Relaxed structures from a DFT study of anatase TiO2 with 2 B for Ti and 1 O vacancy in 12 formula units; lowest arrangement found, stress-free

They can include metastable forms, forms that only their symmetry keeps from distorting, and reference structures, such as a clean host or a free molecule. Many lattices were held, and may come from another functional. Learned potentials proposed many of the starting structures, and made any amorphous part.

A crystal, started in the anatase structure (2 B, 23 O and 10 Ti atoms), loosely relaxed in PBEsol with the lattice free:
35
Lattice="7.5034 0.0055 0.0793 1.9292 5.6339 4.9849 1.9209 -5.6176 4.9685" pbc="T T T"
Ti 3.819 0.025 0.084
B 7.793 -1.582 1.906
O 3.876 -0.007 2.043
O 7.719 -0.231 2.099
Ti 3.955 -1.865 2.539
Ti 7.623 1.817 2.516
Ti 3.94 1.863 2.532
O 8.296 -2.502 2.766
O 2.024 1.718 2.913
O 5.781 1.688 2.997
O 5.481 -1.854 3.463
O 2.678 -1.727 3.856
B 8.851 -1.978 3.953
O 3.907 2.004 4.499
O 7.611 1.793 4.598
Ti 1.987 1.911 4.814
Ti 1.987 -5.511 4.951
O 7.973 -1.661 4.952
Ti 5.768 1.88 5.039
Ti 6.19 -1.816 5.166
O 5.816 -3.686 5.506
O 5.806 3.748 5.498
O 9.491 -3.839 5.623
O 5.703 -0.006 5.556
O 9.385 3.685 5.596
O 9.611 0.62 6.071
O 5.912 -1.857 7.139
O 5.78 1.898 7.064
O 9.586 -1.972 7.443
Ti 5.823 0.037 7.557
Ti 9.56 -0.244 7.676
O 3.948 0.038 7.992
O 7.691 0.102 8.033
O 5.815 -0.021 9.575
O 9.55 0.026 9.638

A crystal, started in the anatase structure (2 B, 23 O and 10 Ti atoms), loosely relaxed in PBEsol with the lattice free:
35
Lattice="7.5351 0.0031 0.0575 1.9218 5.6613 4.8522 1.9174 -5.5581 4.7301" pbc="T T T"
O 7.31 -1.128 1.213
B 6.887 -2.097 2.084
O 3.975 0.107 2.111
Ti 3.812 -1.741 2.568
Ti 7.591 2.402 2.577
Ti 3.87 1.943 2.661
O 5.837 -1.813 2.944
O 2 -1.651 2.921
O 5.8 2.034 2.918
O 1.837 1.587 3.027
B 8.866 1.279 4.348
O 3.888 -1.681 4.469
O 3.931 2.044 4.503
O 7.7 1.985 4.552
Ti 1.939 -5.346 4.703
Ti 1.9 -1.642 4.707
Ti 5.715 -5.43 4.846
Ti 5.813 -1.768 4.944
O 7.638 -1.845 4.881
Ti 5.663 2.057 4.982
O 9.343 0.311 5.192
O 5.571 -3.61 5.339
O 5.789 0.147 5.344
O 5.858 3.925 5.34
O 9.605 -3.639 5.499
O 9.669 -1.472 6.917
O 5.756 2.053 6.931
O 5.618 -1.754 6.955
O 9.358 2.31 6.968
Ti 5.788 0.142 7.273
Ti 9.498 0.538 7.274
O 3.851 0.336 7.644
O 7.641 0.189 7.676
O 9.498 0.455 9.208
O 5.739 0.116 9.263

A crystal, started in the anatase structure (2 B, 23 O and 10 Ti atoms), loosely relaxed in PBEsol with the lattice free:
35
Lattice="7.5267 -0.0628 0.0292 1.8528 5.6821 4.8951 1.9468 -5.5451 4.6931" pbc="T T T"
B 4.446 0.364 0.465
O 3.969 -0.593 1.323
O 7.72 -0.037 2.046
Ti 7.582 -1.862 2.434
Ti 7.471 1.8 2.429
Ti 3.821 -1.983 2.465
O 1.94 -1.838 2.834
O 5.712 1.577 2.778
O 5.713 -2.015 2.883
O 1.937 2.109 2.921
B 3.171 2.704 3.054
O 3.748 2.36 4.282
O 3.821 -1.975 4.401
O 7.563 -1.78 4.446
O 7.46 1.904 4.479
Ti 5.553 1.573 4.604
Ti 5.72 -2.128 4.841
Ti 9.449 -1.817 4.825
Ti 9.267 1.927 4.969
O 5.884 -3.909 5.106
O 5.479 -0.092 5.148
O 9.394 -3.716 5.17
O 9.555 0.075 5.198
O 9.268 3.824 5.345
O 5.567 2.045 6.551
O 9.388 -1.838 6.782
O 5.595 -1.892 6.878
O 9.488 1.933 6.856
Ti 9.319 0.022 7.242
O 7.494 0.108 7.199
Ti 5.691 0.12 7.254
O 3.709 0.082 7.615
O 5.635 0.183 9.075
O 9.296 0.16 9.205
Ti 3.874 0.183 9.512

A crystal, started in the anatase structure (2 B, 23 O and 10 Ti atoms), relaxed in PBEsol with the lattice free:
35
Lattice="7.5629 -0.0414 0.0407 1.885 5.7437 4.8639 1.9473 -5.6445 4.7198" pbc="T T T"
O 3.676 0.037 1.88
O 7.63 -0.12 2.112
Ti 3.554 -1.94 2.33
Ti 3.742 1.909 2.263
O 1.708 -1.759 2.456
Ti 7.455 1.715 2.487
O 1.859 1.91 2.716
O 5.641 1.884 2.712
O 5.337 -1.803 2.797
B 8.146 -1.182 2.911
O 7.543 -1.511 4.095
O 7.509 1.948 4.345
O 3.766 2.011 4.258
O 3.496 -1.976 4.402
Ti 5.767 -1.791 4.519
Ti 1.896 2.22 4.615
Ti 5.581 1.993 4.807
O 5.765 -3.708 5.005
O 5.585 0.072 5.129
O 9.388 3.853 5.147
O 9.592 -3.827 5.178
B 2.561 -2.502 5.206
O 5.626 3.842 5.195
O 9.493 1.031 6.06
O 9.644 -1.96 6.446
O 5.67 -1.858 6.643
O 5.56 1.922 6.741
Ti 5.704 -0.043 7.071
Ti 9.464 -0.244 7.246
O 7.582 -0.14 7.543
O 3.825 -0.082 7.581
O 5.713 0.146 9.104
O 9.488 0.119 9.139
Ti 3.865 0.037 9.476
Ti 7.578 0.133 9.552

A crystal, started in the anatase structure (2 B, 23 O and 10 Ti atoms), relaxed in r2SCAN+rVV10 with the lattice free:
35
Lattice="7.5587 -0.041 0.0442 1.8866 5.7424 4.8561 1.9481 -5.6402 4.7089" pbc="T T T"
O 3.667 0.035 1.889
O 7.64 -0.121 2.113
Ti 3.553 -1.934 2.331
Ti 3.742 1.915 2.261
O 1.695 -1.786 2.424
Ti 7.455 1.718 2.48
O 1.858 1.923 2.71
O 5.64 1.876 2.705
O 5.351 -1.818 2.786
B 8.154 -1.19 2.902
O 7.57 -1.5 4.098
O 7.504 1.933 4.34
O 3.764 2.03 4.255
O 3.482 -1.951 4.392
Ti 5.788 -1.789 4.503
Ti 1.89 2.224 4.615
Ti 5.576 1.988 4.8
O 5.756 -3.705 4.992
O 5.574 0.071 5.113
O 9.35 3.853 5.149
O 9.591 -3.812 5.157
B 2.551 -2.486 5.185
O 5.639 3.842 5.188
O 9.501 1.049 6.069
O 9.63 -1.954 6.431
O 5.686 -1.856 6.628
O 5.558 1.92 6.735
Ti 5.701 -0.041 7.061
Ti 9.465 -0.238 7.237
O 7.581 -0.131 7.53
O 3.828 -0.095 7.57
O 5.711 0.133 9.097
O 9.486 0.131 9.129
Ti 3.862 0.039 9.47
Ti 7.575 0.13 9.537

A crystal, started in the anatase structure (2 B, 23 O and 10 Ti atoms), relaxed in LDA with the lattice free:
35
Lattice="7.4922 -0.0469 0.0374 1.8611 5.7021 4.8227 1.9317 -5.5947 4.6657" pbc="T T T"
O 3.633 0.034 1.868
O 7.565 -0.12 2.08
Ti 3.706 1.898 2.237
Ti 3.534 -1.922 2.298
O 1.696 -1.749 2.438
Ti 7.391 1.707 2.454
O 5.307 -1.779 2.746
O 1.832 1.906 2.681
O 5.583 1.872 2.685
B 8.073 -1.174 2.883
O 7.476 -1.482 4.066
O 3.722 2.003 4.216
O 7.434 1.932 4.304
O 3.49 -1.961 4.352
Ti 5.706 -1.774 4.472
Ti 1.869 2.207 4.576
Ti 5.523 1.972 4.754
O 5.716 -3.677 4.94
O 9.502 -3.795 5.101
B 2.541 -2.475 5.137
O 5.519 0.077 5.069
O 5.568 3.814 5.144
O 9.292 3.816 5.129
O 9.404 1.019 6.003
O 9.55 -1.946 6.364
O 5.612 -1.84 6.565
O 5.508 1.905 6.682
Ti 5.641 -0.031 7.005
Ti 9.374 -0.252 7.178
O 3.782 -0.1 7.507
O 7.504 -0.148 7.468
O 5.65 0.158 9.016
O 9.396 0.122 9.057
Ti 3.811 0.045 9.401
Ti 7.496 0.135 9.457
